Relaxed crystal structures

Na2ZrTeO6 (P21/c), relaxed in r2SCAN:
{"group": "P2_1/n", "cell": {"a": 5.475, "b": 5.549, "c": 7.799, "beta": 90.08}, "sites": [["Na", "4e", 0.993, 0.0312, 0.2502], ["Zr", "2c", 0, 0.5, 0], ["Te", "2b", 0.5, 0, 0], ["O", "4e", 0.0777, 0.4821, 0.2611], ["O", "4e", 0.697, 0.2792, 0.0403], ["O", "4e", 0.2209, 0.2004, 0.9603]]}

PbZrO4 (P21212), relaxed in r2SCAN:
{"group": "P2_12_12", "cell": {"a": 5.244, "b": 5.106, "c": 5.73}, "sites": [["Pb", "2a", 0, 0, 0.948], ["Zr", "2b", 0, 0.5, 0.4664], ["O", "4c", 0.1908, 0.262, 0.1761], ["O", "4c", 0.3033, 0.7256, 0.3468]]}

Ag2ZrTeO6 (R-3), relaxed in PBE0:
{"group": "R-3", "cell": {"a": 5.547, "c": 13.806}, "sites": [["Ag", "6c", 0, 0, 0.2498], ["Zr", "3a", 0, 0, 0], ["Te", "3b", 0, 0, 0.5], ["O", "18f", 0.0159, 0.4427, 0.2465]]}
